Relaxed structures from a DFT study of these cases:
- an O vacancy with added 2 H near the interface of amorphous HfO2 on amorphous InGa3Zn2O8
- an O vacancy near the interface of amorphous HfO2 on amorphous InGa3Zn2O8

They can include metastable forms and reference structures, such as a clean host or a free molecule. Learned potentials proposed many of the starting structures, and made any amorphous part.

A periodic cell (Ga30H2Hf40In10O159Zn20, charge +2), relaxed in r2SCAN:
261
Lattice="11 0 0 0 11 0 0 0 25.96" pbc="T T T"
O 6.315 8.375 0.002
Ga 0.873 4.84 0.214
O 0.629 1.316 0.365
Ga 1.824 9.343 0.554
O 4.52 5.732 0.716
O 4.284 10.978 0.654
O 0.59 8 0.795
O 10.278 5.821 0.95
O 3.467 8.453 0.908
Zn 4.766 1.879 0.999
In 9.727 2.434 1.095
O 7.695 9.948 1.339
Zn 7.281 0.845 1.74
O 1.841 5.492 1.7
O 7.183 5.867 1.718
Zn 7.086 7.965 1.802
In 9.783 9.813 1.848
O 1.025 10.347 1.929
Ga 1.397 1.284 2.123
O 6.221 2.609 2.144
Zn 5.726 4.564 2.096
Ga 4.505 9.767 2.098
O 3.152 2.013 2.175
Ga 0.511 6.765 2.281
O 9.056 7.772 2.336
O 0.581 3.023 2.375
O 9.331 0.858 2.473
Ga 8.896 5.596 2.543
In 3.469 6.758 2.467
O 8.883 3.713 2.552
Zn 2.64 3.825 2.704
O 5.232 8.067 2.858
O 5.768 0.048 2.991
O 1.707 7.854 3.164
O 4.249 4.887 3.371
O 3.339 10.162 3.473
Zn 7.552 2.858 3.637
O 10.591 5.783 3.565
Zn 4.051 1.004 3.705
Ga 1.502 9.663 3.73
Ga 0.171 4.056 3.887
O 10.3 9.639 4
O 1.171 0.753 4.055
O 8.173 6.035 4.304
In 10.082 0.796 4.502
In 9.057 7.939 4.495
Ga 6.742 10.641 4.48
O 1.905 4.242 4.571
Ga 5.455 7.864 4.71
O 7.1 8.875 4.69
O 8.018 0.966 4.942
O 3.473 6.878 4.862
O 10.226 2.959 5.027
O 6.613 3.537 5.122
Ga 3.475 5.028 5.161
O 3.692 1.976 5.263
Ga 7.211 5.175 5.57
O 1.618 9.327 5.591
O 5.892 6.425 5.729
O 5.873 0.234 5.992
In 1.903 1.268 6.003
Ga 2.745 8.014 6.089
Zn 5.07 2.883 6.186
O 4.56 8.679 6.332
O 10.81 0.335 6.548
O 9.714 7.903 6.468
Zn 10.996 9.325 6.648
Ga 7.466 1.11 6.769
Ga 10.416 3.387 6.797
O 4.086 4.522 6.844
Ga 4.723 10.367 7.099
O 1.041 2.666 7.306
O 10.497 5.139 7.277
O 7.904 5.175 7.312
O 3.026 0.036 7.387
Zn 5.623 7.228 7.416
O 6.313 2.305 7.599
O 9.08 2.305 7.595
Ga 9.1 6.6 7.614
O 2.016 7.418 7.671
O 8.306 10.758 7.813
Ga 9.943 0.61 8.212
Zn 0.916 5.871 8.21
O 7.38 7.628 8.251
O 0.358 9.849 8.649
O 5.756 10.353 8.616
In 7.678 3.586 8.72
Ga 4.205 4.658 8.768
O 4.535 6.645 8.909
Ga 7.433 9.405 8.854
Ga 2.172 10.358 8.875
Zn 1.733 2.671 9.016
O 3.748 2.865 9.126
Zn 5.497 1.461 9.162
O 10.172 6.896 9.206
Ga 2.818 7.392 9.399
O 3.427 9.174 9.53
O 5.988 4.59 9.629
O 2.335 5.468 9.556
O 1.955 0.79 9.971
Ga 10.691 8.692 9.982
O 9.935 1.019 10.057
O 7.169 2.019 10.129
O 8.921 9.348 10.145
In 6.354 6.616 10.158
O 8.802 4.152 10.532
O 6.404 8.801 10.509
O 1.313 7.848 10.566
Ga 4.837 9.854 10.63
Ga 9.541 5.86 10.671
O 4.851 0.672 10.771
O 1.101 3.166 10.763
Ga 8.322 0.877 10.98
In 3.367 2.039 11.124
Zn 0.516 0.478 11.161
O 8.16 6.863 11.216
Ga 1.826 4.859 11.35
Zn 7.174 3.376 11.659
O 3.499 4.069 11.66
O 10.975 5.349 11.678
Ga 7.936 8.767 11.696
O 0.09 9.637 11.825
In 10.292 3.117 12.012
O 5.288 6.545 11.951
O 7.672 10.66 12.209
O 4.408 9.296 12.335
O 8.415 2.035 12.505
Ga 4.777 4.954 12.54
Ga 1.143 8.084 12.451
O 2.089 6.373 12.788
O 2.973 1.085 12.91
O 0.11 1.295 12.912
O 5.953 3.636 13.131
Zn 5.66 8.062 13.145
O 1.268 3.767 13.377
O 10.596 7.471 13.395
O 7.569 8.256 13.422
Zn 10.381 10.402 13.434
Zn 3.416 10.277 13.55
O 9.647 4.214 13.757
Hf 0.201 5.55 13.824
Hf 7.464 0.761 14.026
O 2.094 8.674 14.037
Hf 1.716 2.024 14.091
O 4.264 5.304 14.34
Zn 9.032 7.66 14.551
H 7.083 5.635 14.704
Hf 3.115 6.961 14.653
O 8.862 10.641 14.703
O 4.892 7.944 14.935
H 5.694 1.846 14.992
O 0.286 10.557 15.124
Hf 5.12 3.727 15.171
O 6.094 10.608 15.195
O 8.494 2.108 15.294
O 1.603 5.726 15.314
O 3.266 2.822 15.448
O 7.074 4.995 15.429
O 3.004 10.863 15.37
O 9.996 5.955 15.566
Hf 9.065 4.088 15.742
O 0.661 1.953 15.827
Hf 9.949 0.823 16.094
Hf 1.532 9.447 16.148
O 7.983 7.864 16.166
Hf 6.174 8.768 16.333
Hf 4.628 0.538 16.373
O 2.648 7.676 16.576
O 10.92 8.114 16.756
O 10.9 4.049 16.926
Hf 0.596 6.201 17.02
O 5.398 3.966 17.097
Hf 1.85 2.976 17.196
O 4.7 9.797 17.432
O 8.343 4.329 17.595
O 5.454 7.249 17.566
O 9.933 10.415 17.55
O 6.027 1.189 17.695
Hf 9.058 8.514 17.823
O 3.497 1.801 17.857
O 9.555 1.883 17.851
Hf 6.772 5.646 17.882
O 2.095 10.159 17.873
O 2.104 4.833 17.977
O 7.313 9.628 17.987
Hf 3.611 8.083 18.421
O 1.047 1.82 18.639
O 8.157 6.855 18.726
O 10.695 5.767 18.836
Hf 5.289 2.816 18.854
Hf 10.03 3.68 18.861
O 1.633 7.564 19.012
Hf 10.148 0.503 19.254
Hf 6.559 0.041 19.365
Hf 2.688 0.492 19.37
O 6.029 4.784 19.456
O 3.798 6.431 19.623
O 10.083 8.406 19.583
O 6.969 2.131 19.846
Hf 1.755 5.658 19.906
O 4.675 0.945 19.99
O 3.441 9.454 19.997
O 8.771 4.526 20.154
O 0.804 10.761 20.177
O 8.462 10.834 20.162
O 0.679 3.951 20.291
O 4.175 3.428 20.439
Hf 9.428 6.463 20.449
O 9.852 2.137 20.471
Hf 0.868 8.759 20.569
O 6.217 9.8 20.994
O 2.362 1.629 21.137
Hf 4.711 5.323 21.196
O 0.376 6.761 21.27
Hf 7.659 3.282 21.363
O 8.086 7.677 21.352
Hf 0.562 2.358 21.546
O 2.64 5.583 21.722
Hf 4.401 9.053 21.859
Hf 8.165 9.618 21.869
Hf 4.209 2.026 22.047
O 6.611 4.893 21.992
O 5.307 7.186 21.984
O 10.318 9.464 21.968
O 2.309 8.421 22.072
O 9.099 5.604 22.404
O 6.232 2.149 22.512
O 4.212 10.966 22.509
O 4.23 3.989 22.91
O 8.71 2.805 23.006
Hf 7.243 6.653 22.951
O 0.48 3.512 23.137
Hf 1.647 6.753 23.086
O 0.441 0.953 23.218
O 7.261 8.682 23.522
O 8.721 10.751 23.524
Hf 10.722 10.163 23.794
Hf 9.633 4.412 23.941
O 3.175 1.713 24.023
O 0.353 8.195 23.963
O 4.292 8.917 24
Hf 7.1 2.184 24.437
O 3.125 6.365 24.384
O 0.33 5.785 24.515
O 5.818 5.966 24.463
Hf 3.927 10.852 24.558
O 6.071 0.287 24.669
Hf 1.269 2.191 24.669
O 8.546 6.46 24.684
Hf 4.147 4.482 24.816
O 1.908 10.274 24.938
O 8.028 3.893 25.135
Hf 7.516 9.966 25.179
O 5.413 2.986 25.404
Hf 10.215 7.352 25.407
Hf 4.653 7.46 25.365
O 10.683 3.487 25.536
O 2.336 3.825 25.482
O 9.633 9.398 25.536
Zn 7.205 5.48 25.825
O 8.198 1.231 25.892

A periodic cell (Ga30H2Hf40In10O159Zn20, charge +3, net moment 1 μB), relaxed in r2SCAN:
261
Lattice="11 0 0 0 11 0 0 0 25.96" pbc="T T T"
O 6.298 8.366 0.005
Ga 0.83 4.805 0.271
O 0.61 1.306 0.376
Ga 1.81 9.319 0.567
O 4.504 5.713 0.723
O 4.271 10.963 0.66
O 0.579 7.975 0.793
O 3.459 8.441 0.918
Zn 4.757 1.865 1.008
O 10.25 5.796 0.977
In 9.692 2.426 1.101
O 7.677 9.944 1.333
Zn 7.259 0.835 1.735
O 1.832 5.493 1.72
O 7.173 5.859 1.722
Zn 7.083 7.96 1.806
In 9.775 9.817 1.841
O 1.019 10.341 1.923
Ga 1.395 1.291 2.121
O 6.219 2.591 2.149
Ga 4.503 9.757 2.107
O 3.15 2.015 2.173
Zn 5.748 4.545 2.151
Ga 0.508 6.768 2.298
O 9.062 7.782 2.307
O 0.584 3.047 2.354
O 9.32 0.851 2.461
Ga 8.892 5.579 2.541
In 3.465 6.755 2.491
O 8.867 3.7 2.563
Zn 2.657 3.822 2.726
O 5.239 8.063 2.86
O 5.766 0.04 2.993
O 1.705 7.859 3.171
O 4.258 4.886 3.385
O 3.338 10.165 3.472
O 10.584 5.791 3.58
Zn 4.061 1.004 3.704
Zn 7.558 2.818 3.656
Ga 1.501 9.669 3.725
Ga 0.193 4.07 3.882
O 1.18 0.765 4.033
O 10.316 9.642 3.989
O 8.159 6.06 4.276
In 10.095 0.803 4.482
In 9.081 7.94 4.476
Ga 6.759 10.644 4.473
O 1.918 4.26 4.587
Ga 5.485 7.866 4.71
O 7.126 8.88 4.679
O 8.028 0.99 4.912
O 3.495 6.887 4.853
O 10.264 2.958 5.014
O 6.605 3.556 5.106
O 3.701 1.998 5.247
Ga 3.494 5.04 5.182
Ga 7.222 5.185 5.548
O 1.66 9.353 5.589
O 5.904 6.43 5.738
O 5.904 0.245 5.987
In 1.928 1.251 5.986
Ga 2.787 8.037 6.078
Zn 5.074 2.894 6.189
O 4.602 8.683 6.335
O 9.751 7.908 6.444
O 10.848 0.322 6.496
Zn 0.038 9.315 6.638
Ga 7.493 1.136 6.75
Ga 10.467 3.397 6.778
O 4.106 4.54 6.869
Ga 4.768 10.37 7.098
O 1.052 2.613 7.33
O 10.551 5.143 7.263
O 7.949 5.197 7.274
O 3.085 0.066 7.381
Zn 5.675 7.232 7.43
O 9.109 2.317 7.539
O 6.339 2.33 7.579
Ga 9.155 6.607 7.595
O 2.087 7.412 7.66
O 8.351 10.79 7.791
Ga 10.007 0.643 8.137
Zn 0.981 5.873 8.182
O 7.435 7.63 8.253
O 0.453 9.85 8.617
O 5.812 10.361 8.613
In 7.734 3.616 8.662
Ga 4.259 4.674 8.802
Ga 7.503 9.415 8.823
Ga 2.245 10.377 8.868
Zn 1.808 2.658 9.011
O 4.623 6.643 8.955
O 3.828 2.87 9.122
Zn 5.55 1.451 9.151
O 10.264 6.916 9.167
Ga 2.883 7.402 9.387
O 2.401 5.482 9.538
O 3.504 9.177 9.486
O 6.081 4.58 9.708
Ga 10.781 8.697 9.943
O 2.066 0.791 9.999
O 10.091 1.071 9.96
O 7.239 2.028 10.051
O 9.016 9.36 10.068
In 6.439 6.63 10.202
O 8.896 4.202 10.436
O 6.489 8.83 10.515
Ga 9.635 5.893 10.633
O 1.393 7.862 10.574
Ga 4.898 9.854 10.597
O 4.932 0.674 10.802
Ga 8.474 0.948 10.825
O 1.238 3.189 10.774
Zn 0.599 0.466 11.143
In 3.463 2.098 11.122
O 8.275 6.908 11.211
Ga 1.935 4.909 11.346
Zn 7.168 3.453 11.527
O 3.621 4.145 11.623
Ga 8.055 8.812 11.646
O 0.063 5.363 11.656
O 0.145 9.647 11.818
In 10.409 3.192 11.949
O 5.476 6.486 12.051
O 7.981 10.736 12.112
O 8.542 2.182 12.328
O 4.406 9.259 12.293
Ga 1.2 8.114 12.461
Ga 4.911 4.895 12.614
O 2.155 6.388 12.806
O 0.162 1.301 12.877
O 3.156 1.299 12.98
Zn 5.726 8.096 13.129
O 6.021 3.484 13.179
O 10.613 7.476 13.349
O 1.315 3.785 13.398
O 7.622 8.378 13.376
Zn 10.334 10.414 13.384
Zn 4.002 10.617 13.492
O 9.703 4.269 13.728
Hf 7.654 0.995 13.778
Hf 0.256 5.588 13.821
Hf 1.71 2.026 14.08
O 2.039 8.565 14.15
O 4.315 5.247 14.382
O 5.823 0.259 14.474
Zn 9.038 7.692 14.487
Hf 3.163 6.932 14.681
O 8.809 10.73 14.671
H 5.477 1.173 14.779
H 6.962 5.656 14.799
O 4.945 7.996 14.939
O 0.236 10.524 15.098
O 8.569 2.202 15.212
O 3.067 10.78 15.199
Hf 5.056 3.634 15.282
O 1.638 5.72 15.346
O 7.05 4.987 15.492
O 3.187 2.803 15.59
O 10.038 6.003 15.568
Hf 9.064 4.174 15.681
O 0.643 1.904 15.83
Hf 1.549 9.432 16.001
Hf 9.909 0.825 16.083
O 8.011 7.865 16.126
Hf 6.141 8.513 16.502
O 2.678 7.661 16.629
Hf 4.037 0.372 16.817
O 10.977 8.15 16.773
O 10.87 4.042 16.913
Hf 0.622 6.226 17.047
Hf 1.731 3.011 17.216
O 5.394 3.892 17.186
O 4.698 9.582 17.53
O 9.889 10.401 17.543
O 8.352 4.252 17.579
O 5.458 7.042 17.591
O 2.289 10.512 17.642
O 5.773 1.042 17.658
O 9.449 1.851 17.84
Hf 9.081 8.488 17.805
O 2.063 4.841 18.016
Hf 6.803 5.473 17.994
O 7.288 9.567 17.974
O 3.333 1.912 18.057
Hf 3.566 7.948 18.502
O 0.877 1.875 18.702
O 8.131 6.823 18.698
Hf 9.986 3.642 18.849
O 10.655 5.735 18.828
Hf 5.191 2.739 18.913
O 1.592 7.515 19.001
Hf 10.033 0.496 19.244
Hf 6.461 10.954 19.349
Hf 2.525 0.551 19.53
O 6.016 4.642 19.568
O 10.059 8.355 19.578
O 3.77 6.343 19.672
O 6.884 2.015 19.813
O 4.55 0.866 20.019
Hf 1.688 5.603 19.96
O 3.236 9.406 19.994
O 8.699 4.505 20.131
O 0.714 10.683 20.08
O 8.374 10.772 20.143
O 0.579 3.946 20.347
Hf 9.39 6.438 20.446
O 9.716 2.12 20.49
O 4.1 3.373 20.506
Hf 0.841 8.712 20.601
O 6.124 9.74 20.975
O 2.225 1.646 21.234
Hf 7.593 3.229 21.327
Hf 4.67 5.259 21.289
O 0.343 6.733 21.273
O 8.029 7.649 21.331
Hf 0.404 2.37 21.614
O 2.585 5.542 21.766
Hf 4.318 9.013 21.888
Hf 8.114 9.582 21.863
O 6.588 4.849 22.047
O 5.251 7.151 21.996
O 10.282 9.448 21.956
Hf 4.142 2.004 22.118
O 2.259 8.378 22.118
O 9.083 5.609 22.399
O 6.171 2.115 22.495
O 4.118 10.934 22.516
O 8.658 2.816 22.983
O 4.191 3.967 22.966
Hf 7.217 6.628 22.958
Hf 1.594 6.705 23.139
O 0.425 3.534 23.172
O 0.365 0.952 23.252
O 7.236 8.653 23.522
O 8.681 10.724 23.508
Hf 10.674 10.133 23.801
Hf 9.575 4.423 23.964
O 0.284 8.16 23.964
O 4.274 8.893 24.001
O 3.136 1.688 24.057
Hf 7.062 2.166 24.43
O 3.091 6.354 24.411
O 5.79 5.954 24.472
O 6.031 0.268 24.647
O 0.288 5.767 24.561
Hf 3.885 10.822 24.581
Hf 1.227 2.185 24.692
O 8.521 6.412 24.69
Hf 4.112 4.474 24.884
O 1.876 10.235 24.939
O 7.987 3.862 25.151
Hf 7.483 9.961 25.181
O 5.384 2.963 25.409
Hf 10.172 7.336 25.442
Hf 4.638 7.445 25.381
O 10.636 3.47 25.544
O 2.296 3.808 25.512
O 9.604 9.389 25.535
Zn 7.16 5.452 25.838
O 8.163 1.205 25.869

A periodic cell (Ga30H2Hf40In10O159Zn20, charge +4), relaxed in r2SCAN:
261
Lattice="11 0 0 0 11 0 0 0 25.96" pbc="T T T"
O 6.303 8.353 0.003
Ga 0.842 4.799 0.267
O 0.622 1.303 0.378
Ga 1.825 9.319 0.567
O 4.518 5.706 0.715
O 4.285 10.954 0.66
O 0.587 7.979 0.793
O 3.472 8.434 0.916
Zn 4.769 1.858 1.006
O 10.267 5.795 0.972
In 9.709 2.415 1.105
O 7.692 9.931 1.331
Zn 7.274 0.823 1.74
O 1.849 5.488 1.717
O 7.195 5.856 1.722
Zn 7.1 7.954 1.807
In 9.794 9.806 1.845
O 1.039 10.337 1.928
Ga 1.417 1.285 2.122
O 6.23 2.589 2.149
Zn 5.76 4.543 2.131
Ga 4.523 9.751 2.109
O 3.17 2.011 2.179
Ga 0.527 6.766 2.294
O 9.081 7.778 2.317
O 0.608 3.04 2.359
O 9.338 0.837 2.464
Ga 8.912 5.572 2.542
In 3.485 6.751 2.487
O 8.889 3.692 2.568
Zn 2.679 3.822 2.727
O 5.26 8.057 2.863
O 5.792 0.034 3.006
O 1.727 7.85 3.176
O 4.284 4.886 3.388
O 3.363 10.159 3.48
Zn 7.562 2.822 3.648
O 10.606 5.785 3.577
Zn 4.085 1.002 3.702
Ga 1.527 9.66 3.728
Ga 0.225 4.07 3.881
O 1.207 0.756 4.04
O 10.345 9.635 4.005
O 8.185 6.051 4.285
In 10.124 0.803 4.481
In 9.102 7.934 4.481
Ga 6.785 10.637 4.486
O 1.949 4.264 4.597
Ga 5.511 7.847 4.714
O 7.146 8.871 4.695
O 8.06 0.981 4.921
O 3.537 6.89 4.865
O 10.316 2.955 5.027
O 6.65 3.541 5.133
Ga 3.529 5.038 5.185
O 3.739 1.982 5.262
Ga 7.258 5.177 5.562
O 1.694 9.348 5.602
O 5.936 6.418 5.756
O 5.951 0.24 6.017
In 1.965 1.226 5.989
Ga 2.832 8.042 6.089
Zn 5.113 2.878 6.199
O 4.647 8.673 6.367
O 10.883 0.32 6.507
O 9.777 7.902 6.455
Zn 0.055 9.321 6.625
Ga 7.537 1.14 6.754
Ga 10.541 3.389 6.784
O 4.138 4.525 6.885
Ga 4.818 10.361 7.121
O 10.588 5.129 7.307
O 7.971 5.213 7.303
O 3.134 0.053 7.395
O 1.113 2.595 7.354
Zn 5.731 7.231 7.444
O 9.167 2.315 7.536
O 6.391 2.338 7.601
Ga 9.199 6.603 7.609
O 2.168 7.398 7.683
O 8.391 10.788 7.801
Ga 10.043 0.65 8.146
Zn 1.036 5.887 8.174
O 7.465 7.64 8.31
O 0.508 9.843 8.623
In 7.823 3.6 8.662
O 5.843 10.359 8.661
Ga 4.283 4.663 8.804
Ga 7.55 9.433 8.854
Ga 2.3 10.345 8.869
Zn 1.879 2.622 9.03
O 4.705 6.595 8.991
Zn 5.629 1.453 9.18
O 3.905 2.868 9.171
O 10.312 6.938 9.176
Ga 2.953 7.385 9.409
O 2.47 5.455 9.543
O 3.568 9.162 9.52
O 6.206 4.536 9.836
O 2.174 0.756 10.022
O 10.165 1.079 9.973
O 7.356 1.955 10.036
Ga 10.834 8.707 9.951
O 9.051 9.399 10.103
In 6.51 6.628 10.233
O 9.02 4.184 10.413
Ga 9.718 5.884 10.631
O 1.453 7.823 10.574
O 6.553 8.857 10.596
Ga 4.961 9.889 10.608
O 1.326 3.147 10.81
O 5.056 0.706 10.876
Ga 8.576 0.931 10.898
Zn 0.669 0.448 11.115
In 3.526 2.084 11.164
O 8.355 6.896 11.225
Ga 2.001 4.882 11.335
Zn 7.188 3.48 11.433
O 3.671 4.13 11.705
O 0.156 5.349 11.652
Ga 8.142 8.784 11.678
O 0.192 9.627 11.77
In 10.451 3.191 11.957
O 5.555 6.473 12.101
O 4.467 9.285 12.307
O 8.303 10.756 12.32
O 8.526 2.239 12.351
Ga 1.193 8.086 12.443
Ga 4.965 4.901 12.672
O 0.174 1.261 12.847
O 2.213 6.389 12.845
O 3.233 1.24 13.022
Zn 5.787 8.112 13.137
O 6.065 3.446 13.21
Zn 10.148 10.476 13.225
O 10.65 7.449 13.336
O 7.687 8.372 13.401
Zn 3.411 10.262 13.437
O 1.316 3.719 13.467
O 9.715 4.315 13.7
Hf 7.492 1.252 13.848
Hf 0.303 5.562 13.819
H 4.767 1.281 14.015
Hf 1.686 1.928 14.11
O 2.072 8.653 14.094
O 4.332 5.207 14.458
Zn 9.096 7.693 14.537
O 5.452 1.326 14.739
Hf 3.161 6.93 14.689
H 6.9 5.746 14.846
O 4.929 8.019 14.904
O 10.859 10.357 15.008
O 8.204 10.896 15.014
O 2.79 10.907 15.139
O 8.528 2.351 15.157
Hf 5.043 3.521 15.236
O 1.655 5.718 15.363
O 7.034 5.05 15.502
O 10.067 6.053 15.547
O 3.179 2.702 15.602
Hf 9.056 4.273 15.663
O 0.566 1.784 15.818
Hf 1.358 9.471 15.999
Hf 9.701 0.79 16.087
O 7.985 7.851 16.144
Hf 6.114 8.526 16.498
O 2.565 7.737 16.577
Hf 3.959 0.438 16.72
O 10.906 8.155 16.796
O 10.839 4.029 16.866
O 5.398 3.824 17.113
Hf 0.62 6.247 17.061
Hf 1.646 2.974 17.204
O 4.587 9.611 17.333
O 8.336 4.271 17.555
O 5.391 7.056 17.558
O 9.84 10.389 17.558
O 2.197 10.535 17.583
O 5.685 1.024 17.653
O 9.355 1.836 17.833
Hf 9.006 8.485 17.837
Hf 6.767 5.483 17.937
O 2.026 4.805 18.009
O 7.198 9.549 18.008
O 3.274 1.888 18.059
Hf 3.509 7.975 18.461
O 0.789 1.902 18.694
O 8.071 6.811 18.704
Hf 9.947 3.634 18.831
O 10.615 5.723 18.799
Hf 5.149 2.744 18.899
O 1.546 7.507 18.968
Hf 10.011 0.506 19.243
Hf 6.431 10.983 19.373
Hf 2.522 0.514 19.521
O 5.934 4.668 19.488
O 10.011 8.327 19.584
O 3.729 6.381 19.651
O 6.855 2.037 19.791
O 3.271 9.433 19.926
O 4.537 0.887 20.04
Hf 1.665 5.596 19.952
O 0.696 10.662 20.043
O 8.655 4.486 20.102
O 8.354 10.775 20.143
O 0.537 3.954 20.345
Hf 9.356 6.404 20.443
O 9.684 2.122 20.494
O 4.064 3.379 20.49
Hf 0.771 8.697 20.605
O 6.113 9.75 20.984
O 2.202 1.63 21.201
Hf 7.595 3.206 21.339
Hf 4.655 5.264 21.251
O 0.315 6.715 21.264
O 8.022 7.636 21.332
Hf 0.389 2.372 21.606
O 2.571 5.534 21.748
Hf 4.308 9.001 21.883
O 10.271 9.442 21.949
Hf 8.094 9.571 21.866
O 6.573 4.842 21.993
O 5.241 7.144 21.986
Hf 4.13 2 22.101
O 2.254 8.368 22.059
O 9.057 5.567 22.382
O 6.163 2.106 22.486
O 4.097 10.924 22.504
O 4.192 3.969 22.945
O 8.655 2.795 22.995
Hf 7.205 6.61 22.951
Hf 1.599 6.699 23.13
O 0.36 0.946 23.245
O 0.424 3.526 23.167
O 7.229 8.637 23.519
O 8.677 10.711 23.504
Hf 10.673 10.13 23.8
O 3.138 1.686 24.042
Hf 9.574 4.414 23.969
O 0.301 8.161 23.952
O 4.27 8.886 23.989
Hf 7.064 2.154 24.433
O 3.095 6.35 24.398
O 0.294 5.761 24.547
O 5.796 5.943 24.461
O 6.036 0.254 24.638
Hf 3.892 10.82 24.573
Hf 1.231 2.178 24.686
O 8.535 6.407 24.675
Hf 4.118 4.463 24.865
O 1.885 10.236 24.939
O 7.982 3.86 25.146
Hf 7.487 9.947 25.182
O 5.383 2.951 25.401
Hf 10.187 7.33 25.433
Hf 4.642 7.438 25.376
O 10.64 3.465 25.544
O 2.301 3.804 25.5
O 9.612 9.38 25.527
Zn 7.171 5.457 25.835
O 8.165 1.199 25.873
